Relaxed structures from a DFT study of the etch step (*O)3Si(OH) + HF(g) + NH3(g) → (*O)3SiF + H2O(g) + NH3(g) (HF replacing OH, with NH3 as the proton's relay) on α-cristobalite SiO2(101) with 4.9 single silanols per nm²

They can include metastable forms and reference structures, such as a clean host or a free molecule. Learned potentials proposed many of the starting structures, and made any amorphous part.

A slab (FH20NO64Si32), relaxed in r2SCAN+rVV10 with the first 40 atoms held:
118
Lattice="12.8567 0 0 -2.0524 12.6918 0 0 0 25" pbc="T T F"
H 7.08 2.814 6
H 3.353 5.987 6
H -0.375 9.16 6
H 8.755 12.333 6
H 1.73 0.184 6.474
H 10.859 3.357 6.474
H 7.132 6.53 6.474
H 3.405 9.703 6.474
O 5.86 1.102 7.332
O 2.133 4.275 7.332
O 11.262 7.448 7.332
O 7.535 10.621 7.332
Si 6.589 2.542 7.355
Si 2.862 5.715 7.355
Si -0.866 8.888 7.355
Si 8.264 12.061 7.355
Si 2.254 0.295 7.843
O 9.267 0.518 7.774
Si 11.383 3.467 7.843
O 5.539 3.691 7.774
Si 7.656 6.64 7.843
O 1.812 6.864 7.774
Si 3.929 9.813 7.843
O 10.941 10.037 7.774
O 0 2.816 7.898
O 9.129 5.989 7.898
O 5.402 9.162 7.898
O 1.675 12.335 7.898
Si 5.232 0.017 8.345
O 2.383 1.84 8.29
Si 1.505 3.19 8.345
O 11.512 5.013 8.29
Si 10.634 6.363 8.345
O 7.785 8.186 8.29
Si 6.907 9.536 8.345
O 4.058 11.358 8.29
O 7.806 2.577 8.414
O 4.078 5.75 8.414
O 0.351 8.923 8.414
O 9.481 12.096 8.414
Si 5.379 4.894 8.847
Si 9.104 1.721 8.852
O 10.409 2.672 8.864
O 6.681 5.849 8.864
Si 1.65 8.064 8.855
O 2.952 9.021 8.863
Si 10.778 11.237 8.855
O -0.774 12.192 8.864
O 5.23 0.651 9.831
O 1.533 3.811 9.832
O 10.668 7.004 9.82
O 6.938 10.18 9.823
O 5.192 4.316 10.342
O 8.889 1.171 10.357
O 1.469 7.48 10.351
O 10.572 10.673 10.355
O 9.255 5.317 11.247
O 5.489 8.503 11.222
Si 4.579 0.412 11.286
O 0.064 2.177 11.284
Si 0.87 3.582 11.28
Si 10.013 6.749 11.267
Si 6.279 9.914 11.265
O 1.759 11.682 11.29
O 3.57 1.619 11.649
O -0.131 4.804 11.6
O 8.976 7.942 11.59
O 5.257 11.119 11.611
Si 9.393 1.36 11.884
Si 5.702 4.53 11.862
Si 1.956 7.684 11.884
Si 11.055 10.857 11.892
O 10.855 0.715 12.073
O 7.161 3.881 12.096
O 3.435 7.078 12.112
O -0.328 10.239 12.092
O 5.828 6.092 12.241
O 9.519 2.91 12.321
O 2.061 9.251 12.255
O -1.692 12.418 12.298
O 5.775 0.44 12.384
Si 12.392 1.107 12.389
O 2.035 3.59 12.405
Si 8.701 4.31 12.393
O 11.179 6.787 12.384
Si 4.978 7.461 12.362
O 7.432 9.926 12.397
Si 1.209 10.616 12.39
Si 5.032 12.25 12.739
O 8.34 0.575 12.841
Si 3.377 2.773 12.775
O 4.662 3.753 12.826
Si -0.362 5.918 12.759
O 0.924 6.892 12.845
Si 8.75 9.051 12.751
O 10.016 10.054 12.838
O 8.924 5.068 13.801
O 5.197 8.146 13.824
O -0.207 1.698 13.88
O 1.344 11.247 13.878
H 6.41 2.135 13.995
H -0.414 2.622 14.063
O -0.622 5.157 14.173
H 6.089 8.075 14.189
O 8.412 8.303 14.155
H 2.235 11.359 14.228
O 4.7 11.577 14.186
O 3.29 2.152 14.273
H 8.737 7.399 14.258
H 5.028 10.686 14.351
H 2.508 1.633 14.489
H 11.317 5.181 14.468
H 8.407 4.713 14.595
N 6.305 2.223 15.002
H 5.304 2.288 15.174
H 6.647 1.364 15.421
H 6.969 3.259 15.399
F 7.575 4.163 15.689

A slab (FH20NO64Si32), relaxed in r2SCAN+rVV10 with the first 40 atoms held:
118
Lattice="12.8567 0 0 -2.0524 12.6918 0 0 0 25" pbc="T T F"
H 7.08 2.814 6
H 3.353 5.987 6
H -0.375 9.16 6
H 8.755 12.333 6
H 1.73 0.184 6.474
H 10.859 3.357 6.474
H 7.132 6.53 6.474
H 3.405 9.703 6.474
O 5.86 1.102 7.332
O 2.133 4.275 7.332
O 11.262 7.448 7.332
O 7.535 10.621 7.332
Si 6.589 2.542 7.355
Si 2.862 5.715 7.355
Si -0.866 8.888 7.355
Si 8.264 12.061 7.355
Si 2.254 0.295 7.843
O 9.267 0.518 7.774
Si 11.383 3.467 7.843
O 5.539 3.691 7.774
Si 7.656 6.64 7.843
O 1.812 6.864 7.774
Si 3.929 9.813 7.843
O 10.941 10.037 7.774
O 0 2.816 7.898
O 9.129 5.989 7.898
O 5.402 9.162 7.898
O 1.675 12.335 7.898
Si 5.232 0.017 8.345
O 2.383 1.84 8.29
Si 1.505 3.19 8.345
O 11.512 5.013 8.29
Si 10.634 6.363 8.345
O 7.785 8.186 8.29
Si 6.907 9.536 8.345
O 4.058 11.358 8.29
O 7.806 2.577 8.414
O 4.078 5.75 8.414
O 0.351 8.923 8.414
O 9.481 12.096 8.414
Si 9.109 1.72 8.849
Si 5.379 4.889 8.848
Si 10.775 11.237 8.845
O 10.407 2.679 8.863
O 6.677 5.851 8.863
Si 1.651 8.064 8.858
O 2.952 9.023 8.863
O -0.773 12.187 8.867
O 5.223 0.634 9.832
O 1.553 3.843 9.819
O 10.669 7.02 9.818
O 6.893 10.181 9.832
O 8.955 1.14 10.349
O 5.213 4.266 10.328
O 10.516 10.658 10.328
O 1.487 7.49 10.36
O 0.185 2.139 11.24
O 9.217 5.357 11.214
Si 4.636 0.453 11.32
Si 0.916 3.582 11.273
Si 10.013 6.762 11.262
O 5.463 8.58 11.327
Si 6.275 9.979 11.308
O 1.851 11.714 11.46
O 3.614 1.658 11.648
O -0.139 4.759 11.611
O 8.995 7.962 11.624
O 5.302 11.199 11.719
Si 5.723 4.513 11.844
Si -1.747 10.829 11.822
Si 9.501 1.381 11.856
Si 1.963 7.688 11.9
O -0.286 10.162 11.879
O 10.965 0.751 12.087
O 7.192 3.896 12.105
O 5.853 6.097 12.122
O 3.437 7.07 12.148
O 9.618 2.952 12.198
O -1.584 12.384 12.22
Si 8.734 4.294 12.345
O 2.073 9.243 12.305
O 5.874 0.585 12.353
Si 12.519 1.082 12.357
O 2.069 3.636 12.405
O 11.175 6.762 12.386
Si 4.987 7.434 12.373
O 7.484 9.984 12.389
Si 1.18 10.589 12.423
Si -0.362 5.895 12.745
Si 8.794 9.113 12.74
Si 3.399 2.795 12.788
O 4.676 3.79 12.838
O 0.914 6.88 12.835
O 10.094 10.065 12.832
Si 5.105 12.401 12.789
O 8.477 0.635 12.854
O -0.117 1.729 13.835
O 8.954 4.954 13.819
O 5.278 7.935 13.9
O 1.004 11.087 13.938
H 9.863 4.919 14.149
H 6.214 7.859 14.134
H 0.782 1.67 14.189
O 3.076 2.134 14.231
O -0.729 5.191 14.169
O 8.421 8.441 14.188
O 4.742 11.873 14.279
H -0.297 4.354 14.372
H 8.912 7.654 14.445
H 1.638 11.659 14.4
H 3.719 1.519 14.62
H 3.594 12.415 14.844
H 5.334 11.2 14.857
F 4.759 0.084 15.183
H 6.943 9.904 15.32
H 5.443 9.368 15.666
N 6.04 10.188 15.691
H 6.172 10.467 16.655

A slab (FH20NO64Si32), relaxed in r2SCAN+rVV10 with the first 40 atoms held:
118
Lattice="12.8567 0 0 -2.0524 12.6918 0 0 0 25" pbc="T T F"
H 7.08 2.814 6
H 3.353 5.987 6
H -0.375 9.16 6
H 8.755 12.333 6
H 1.73 0.184 6.474
H 10.859 3.357 6.474
H 7.132 6.53 6.474
H 3.405 9.703 6.474
O 5.86 1.102 7.332
O 2.133 4.275 7.332
O 11.262 7.448 7.332
O 7.535 10.621 7.332
Si 6.589 2.542 7.355
Si 2.862 5.715 7.355
Si -0.866 8.888 7.355
Si 8.264 12.061 7.355
Si 2.254 0.295 7.843
O 9.267 0.518 7.774
Si 11.383 3.467 7.843
O 5.539 3.691 7.774
Si 7.656 6.64 7.843
O 1.812 6.864 7.774
Si 3.929 9.813 7.843
O 10.941 10.037 7.774
O 0 2.816 7.898
O 9.129 5.989 7.898
O 5.402 9.162 7.898
O 1.675 12.335 7.898
Si 5.232 0.017 8.345
O 2.383 1.84 8.29
Si 1.505 3.19 8.345
O 11.512 5.013 8.29
Si 10.634 6.363 8.345
O 7.785 8.186 8.29
Si 6.907 9.536 8.345
O 4.058 11.358 8.29
O 7.806 2.577 8.414
O 4.078 5.75 8.414
O 0.351 8.923 8.414
O 9.481 12.096 8.414
Si 10.773 11.238 8.847
Si 9.108 1.72 8.852
O 10.407 2.678 8.863
Si 5.377 4.891 8.86
O 6.681 5.846 8.863
Si 1.65 8.068 8.86
O 2.955 9.02 8.863
O -0.773 12.185 8.866
O 5.275 0.62 9.841
O 1.524 3.826 9.825
O 10.661 7.004 9.823
O 6.943 10.174 9.821
O 10.499 10.666 10.332
O 8.936 1.149 10.353
O 5.183 4.337 10.368
O 1.457 7.55 10.381
O 0.093 2.128 11.234
O 9.199 5.323 11.215
O 5.483 8.491 11.217
Si 4.6 0.387 11.285
Si 0.87 3.553 11.269
Si 9.984 6.739 11.257
Si 6.264 9.912 11.252
O 1.72 11.682 11.267
O 3.604 1.619 11.584
O -0.155 4.755 11.615
O 8.958 7.939 11.595
O 5.241 11.116 11.576
Si 9.402 1.36 11.89
Si 5.643 4.527 11.913
Si 1.902 7.735 11.931
Si 11.017 10.833 11.852
O -0.371 10.18 11.966
O 7.126 3.939 12.145
O 10.873 0.754 12.158
O 3.386 7.152 12.164
O 9.502 2.924 12.277
O 5.735 6.092 12.314
O -1.676 12.388 12.267
O 5.744 0.354 12.433
Si 12.431 1.098 12.382
O 2.029 3.559 12.39
Si 8.675 4.305 12.372
O 11.14 6.747 12.388
Si 4.941 7.493 12.382
O 1.98 9.285 12.401
O 7.414 9.929 12.388
Si 1.119 10.65 12.367
Si 8.726 9.055 12.747
Si 5.052 12.225 12.744
O 8.337 0.573 12.816
Si 3.353 2.699 12.775
Si -0.396 5.885 12.75
O 0.867 6.891 12.844
O 9.998 10.05 12.835
O 4.612 3.718 12.862
O -0.165 1.774 13.84
O 8.911 5.019 13.821
O 5.182 8.237 13.819
O 1.175 11.356 13.837
H 0.96 12.3 13.873
O 3.001 1.882 14.117
H 4.966 10.484 14.126
H 0.753 1.756 14.152
H 9.813 4.962 14.167
O -0.753 5.173 14.171
H 6.085 8.185 14.163
O 8.371 8.321 14.157
O 4.922 11.45 14.174
H -0.365 4.308 14.345
H 8.698 7.422 14.281
H 3.567 1.855 14.961
H 2.165 11.436 15.726
H 3.741 11.844 15.66
H 4.618 0.521 16.21
F 4.325 1.622 16.171
N 2.884 11.977 16.201
H 3.015 11.612 17.137

A slab (FH20NO64Si32), relaxed in r2SCAN+rVV10 with the first 40 atoms held:
118
Lattice="12.8567 0 0 -2.0524 12.6918 0 0 0 25" pbc="T T F"
H 7.08 2.814 6
H 3.353 5.987 6
H -0.375 9.16 6
H 8.755 12.333 6
H 1.73 0.184 6.474
H 10.859 3.357 6.474
H 7.132 6.53 6.474
H 3.405 9.703 6.474
O 5.86 1.102 7.332
O 2.133 4.275 7.332
O 11.262 7.448 7.332
O 7.535 10.621 7.332
Si 6.589 2.542 7.355
Si 2.862 5.715 7.355
Si -0.866 8.888 7.355
Si 8.264 12.061 7.355
Si 2.254 0.295 7.843
O 9.267 0.518 7.774
Si 11.383 3.467 7.843
O 5.539 3.691 7.774
Si 7.656 6.64 7.843
O 1.812 6.864 7.774
Si 3.929 9.813 7.843
O 10.941 10.037 7.774
O 0 2.816 7.898
O 9.129 5.989 7.898
O 5.402 9.162 7.898
O 1.675 12.335 7.898
Si 5.232 0.017 8.345
O 2.383 1.84 8.29
Si 1.505 3.19 8.345
O 11.512 5.013 8.29
Si 10.634 6.363 8.345
O 7.785 8.186 8.29
Si 6.907 9.536 8.345
O 4.058 11.358 8.29
O 7.806 2.577 8.414
O 4.078 5.75 8.414
O 0.351 8.923 8.414
O 9.481 12.096 8.414
Si 9.108 1.718 8.846
Si 5.378 4.892 8.849
Si 10.778 11.238 8.849
O 10.405 2.68 8.864
O 6.68 5.847 8.864
Si 1.649 8.065 8.858
O 2.954 9.019 8.863
O -0.773 12.191 8.864
O 5.229 0.655 9.824
O 1.546 3.858 9.81
O 10.657 7.005 9.825
O 6.916 10.166 9.831
O 8.95 1.119 10.339
O 5.213 4.294 10.347
O 10.549 10.668 10.338
O 1.454 7.501 10.359
O 0.158 2.178 11.241
Si 4.644 0.451 11.31
Si 0.902 3.613 11.262
O 9.164 5.424 11.287
Si 10.001 6.812 11.28
Si 6.301 9.979 11.31
O 5.495 8.579 11.359
O 1.87 11.707 11.417
O 3.611 1.648 11.65
O -0.144 4.794 11.603
O 9.025 8.043 11.62
O 5.335 11.227 11.651
Si 9.484 1.39 11.843
Si -1.729 10.869 11.838
Si 5.702 4.545 11.866
Si 1.953 7.698 11.892
O -0.269 10.21 11.941
O 10.947 0.774 12.104
O 9.592 2.972 12.134
O 3.423 7.057 12.078
O 7.164 3.911 12.173
O 5.813 6.109 12.207
O -1.579 12.435 12.205
O 5.881 0.576 12.348
O 2.077 9.248 12.304
Si 12.503 1.117 12.36
O 2.08 3.671 12.372
Si 8.72 4.308 12.368
O 11.167 6.787 12.4
Si 4.948 7.468 12.409
O 7.493 10.017 12.401
Si 1.22 10.616 12.438
Si -0.369 5.919 12.748
Si 3.365 2.783 12.781
O 0.91 6.896 12.842
Si 8.811 9.166 12.773
Si 5.11 12.364 12.774
O 8.433 0.693 12.861
O 4.691 3.744 12.864
O 10.104 10.131 12.851
O -0.131 1.771 13.834
O 8.943 4.833 13.893
O 5.053 7.996 13.93
O 1.14 11.164 13.94
H 6.02 2.862 14.141
H 0.767 1.71 14.189
O 3.021 2.146 14.223
H 9.867 4.899 14.175
O -0.745 5.196 14.162
O 8.465 8.49 14.208
O 4.878 11.757 14.246
H 5.899 8.323 14.253
H 1.746 11.815 14.342
H -0.301 4.367 14.369
H 7.298 1.865 14.491
H 3.59 1.42 14.582
H 9.063 7.83 14.564
H 4.031 11.994 14.668
N 6.408 2.221 14.84
H 5.691 1.39 14.979
F 4.725 0.369 15.051
H 6.562 2.723 15.708
